Relaxed crystal structures

YRh6Ge4 (P-6m2), relaxed in r2SCAN:
{"group": "P-6m2", "cell": {"a": 7.15, "c": 3.816}, "sites": [["Y", "1a", 0, 0, 0], ["Rh", "3j", 0.5333, 0.4667, 0], ["Rh", "3k", 0.199, 0.801, 0.5], ["Ge", "1c", "1/3", "2/3", 0], ["Ge", "3k", 0.8031, 0.1969, 0.5]]}

TiTa2GeC2 (P63/mmc), relaxed in r2SCAN:
{"group": "P6_3/mmc", "cell": {"a": 3.159, "c": 17.749}, "sites": [["Ti", "2a", 0, 0, 0], ["Ta", "4f", "1/3", "2/3", 0.1358], ["Ge", "2b", 0, 0, 0.25], ["C", "4f", "1/3", "2/3", 0.571]]}

TiTa2GeC2 (P63mc), relaxed in r2SCAN:
{"group": "P6_3mc", "cell": {"a": 3.161, "c": 17.808}, "sites": [["Ta", "2a", 0, 0, 0], ["Ge", "2a", 0, 0, 0.2467], ["Ti", "2b", "1/3", "2/3", 0.1348], ["Ta", "2b", "1/3", "2/3", 0.3615], ["C", "2b", "1/3", "2/3", 0.5735], ["C", "2b", "1/3", "2/3", 0.9269]]}

TiTa2GeCN (P63mc), relaxed in r2SCAN:
{"group": "P6_3mc", "cell": {"a": 3.107, "c": 18.123}, "sites": [["Ta", "2a", 0, 0, 0], ["Ge", "2a", 0, 0, 0.2462], ["Ti", "2b", "1/3", "2/3", 0.1349], ["Ta", "2b", "1/3", "2/3", 0.3627], ["N", "2b", "1/3", "2/3", 0.572], ["C", "2b", "1/3", "2/3", 0.9299]]}

Hf2Os3Ge (R-3m), relaxed in r2SCAN:
{"group": "R-3m", "cell": {"a": 5.304, "c": 12.134}, "sites": [["Hf", "6c", 0, 0, 0.3757], ["Os", "9d", 0.5, 0, 0.5], ["Ge", "3a", 0, 0, 0]]}

TiTaWGeC2 (P63mc), relaxed in r2SCAN:
{"group": "P6_3mc", "cell": {"a": 3.111, "c": 17.89}, "sites": [["Ta", "2a", 0, 0, 0], ["Ge", "2a", 0, 0, 0.2496], ["Ti", "2b", "1/3", "2/3", 0.1367], ["W", "2b", "1/3", "2/3", 0.3612], ["C", "2b", "1/3", "2/3", 0.5721], ["C", "2b", "1/3", "2/3", 0.9249]]}

Ti2Ta4Ge2C3N (R-3m), relaxed in r2SCAN:
{"group": "R-3m", "cell": {"a": 3.144, "c": 53.576}, "sites": [["N", "3a", 0, 0, 0], ["Ti", "6c", 0, 0, 0.3536], ["Ge", "6c", 0, 0, 0.7241], ["Ta", "6c", 0, 0, 0.4296], ["C", "6c", 0, 0, 0.1183], ["Ta", "6c", 0, 0, 0.8085], ["C", "3b", 0, 0, 0.5]]}

Ti2Ta5V2Ge3C6 (P63/mmc), relaxed in r2SCAN:
{"group": "P6_3/mmc", "cell": {"a": 3.127, "c": 52.961}, "sites": [["Ta", "2a", 0, 0, 0], ["C", "4f", "1/3", "2/3", 0.5251], ["V", "4f", "1/3", "2/3", 0.0436], ["Ge", "4e", 0, 0, 0.0797], ["Ti", "4f", "1/3", "2/3", 0.1179], ["C", "4f", "1/3", "2/3", 0.6389], ["Ta", "4e", 0, 0, 0.1637], ["C", "4f", "1/3", "2/3", 0.1885], ["Ta", "4f", "1/3", "2/3", 0.711], ["Ge", "2b", 0, 0, 0.25]]}

Ti2TaGeC2 (P63/mmc), relaxed in r2SCAN:
{"group": "P6_3/mmc", "cell": {"a": 3.124, "c": 17.861}, "sites": [["Ta", "2a", 0, 0, 0], ["Ti", "4f", "1/3", "2/3", 0.1353], ["Ge", "2b", 0, 0, 0.25], ["C", "4f", "1/3", "2/3", 0.5738]]}

Ti2Ta5V2Ge3C6 (P-6m2), relaxed in r2SCAN:
{"group": "P-6m2", "cell": {"a": 3.117, "c": 53.252}, "sites": [["Ge", "1a", 0, 0, 0], ["Ti", "2h", "1/3", "2/3", 0.0386], ["C", "2i", "2/3", "1/3", 0.0592], ["Ta", "2g", 0, 0, 0.084], ["C", "2h", "1/3", "2/3", 0.1088], ["Ti", "2i", "2/3", "1/3", 0.1295], ["Ge", "2g", 0, 0, 0.1677], ["V", "2i", "2/3", "1/3", 0.2035], ["C", "2h", "1/3", "2/3", 0.2221], ["Ta", "2g", 0, 0, 0.2471], ["C", "2i", "2/3", "1/3", 0.2721], ["V", "2h", "1/3", "2/3", 0.2906], ["Ge", "2g", 0, 0, 0.3262], ["Ta", "2h", "1/3", "2/3", 0.3654], ["C", "2i", "2/3", "1/3", 0.3886], ["Ta", "2g", 0, 0, 0.4131], ["C", "2h", "1/3", "2/3", 0.4377], ["Ta", "2i", "2/3", "1/3", 0.4608], ["Ge", "1b", 0, 0, 0.5]]}

Ti4Ta9V5Ge6C12 (P3m1), relaxed in r2SCAN:
{"group": "P3m1", "cell": {"a": 3.11, "c": 53.003}, "sites": [["Ge", "1a", 0, 0, 0], ["Ti", "1b", "1/3", "2/3", 0.0388], ["C", "1c", "2/3", "1/3", 0.0596], ["Ta", "1a", 0, 0, 0.0846], ["C", "1b", "1/3", "2/3", 0.1095], ["Ti", "1c", "2/3", "1/3", 0.1303], ["Ge", "1a", 0, 0, 0.1688], ["V", "1c", "2/3", "1/3", 0.2048], ["C", "1b", "1/3", "2/3", 0.2236], ["Ta", "1a", 0, 0, 0.2487], ["C", "1c", "2/3", "1/3", 0.2738], ["V", "1b", "1/3", "2/3", 0.2925], ["Ge", "1a", 0, 0, 0.3285], ["Ta", "1b", "1/3", "2/3", 0.3678], ["C", "1c", "2/3", "1/3", 0.3911], ["Ta", "1a", 0, 0, 0.4161], ["C", "1b", "1/3", "2/3", 0.441], ["V", "1c", "2/3", "1/3", 0.46], ["Ge", "1a", 0, 0, 0.4962], ["Ta", "1c", "2/3", "1/3", 0.5359], ["C", "1b", "1/3", "2/3", 0.5592], ["Ta", "1a", 0, 0, 0.5839], ["C", "1c", "2/3", "1/3", 0.6086], ["Ta", "1b", "1/3", "2/3", 0.632], ["Ge", "1a", 0, 0, 0.6715], ["V", "1b", "1/3", "2/3", 0.7075], ["C", "1c", "2/3", "1/3", 0.7261], ["Ta", "1a", 0, 0, 0.7512], ["C", "1b", "1/3", "2/3", 0.7764], ["V", "1c", "2/3", "1/3", 0.7951], ["Ge", "1a", 0, 0, 0.8312], ["Ti", "1c", "2/3", "1/3", 0.8697], ["C", "1b", "1/3", "2/3", 0.8905], ["Ta", "1a", 0, 0, 0.9154], ["C", "1c", "2/3", "1/3", 0.9404], ["Ti", "1b", "1/3", "2/3", 0.9612]]}

Ti4Ta9V5Ge6C12 (Cm), relaxed in r2SCAN:
{"group": "Cm", "cell": {"a": 5.393, "b": 9.342, "c": 17.673, "beta": 95.83}, "sites": [["Ge", "2a", 0, 0, 0], ["Ge", "4b", 0.0073, 0.3308, -0.0002], ["V", "2a", 0.3747, 0, 0.1068], ["V", "4b", 0.3736, 0.3329, 0.1072], ["C", "2a", 0.7218, 0, 0.1652], ["C", "4b", 0.7289, 0.3312, 0.1652], ["Ta", "2a", 0.0816, 0, 0.2309], ["V", "4b", 0.0795, 0.3334, 0.2247], ["Ge", "2a", 0.4736, 0, 0.3377], ["Ge", "4b", 0.4392, 0.3219, 0.3378], ["Ta", "2a", 0.1558, 0, 0.4522], ["Ti", "4b", 0.1568, 0.3333, 0.4553], ["C", "2a", 0.8441, 0, 0.5197], ["C", "4b", 0.8454, 0.3329, 0.5197], ["Ta", "2a", 0.5375, 0, 0.5928], ["Ta", "4b", 0.5351, 0.3325, 0.5928], ["C", "2a", 0.2277, 0, 0.6683], ["C", "4b", 0.2278, 0.3333, 0.6685], ["Ta", "2a", 0.918, 0, 0.7441], ["Ta", "4b", 0.9204, 0.3325, 0.7441], ["C", "2a", 0.6128, 0, 0.8172], ["C", "4b", 0.6094, 0.3322, 0.8173], ["Ta", "2a", 0.2993, 0, 0.8834], ["Ti", "4b", 0.2989, 0.3333, 0.8825]]}
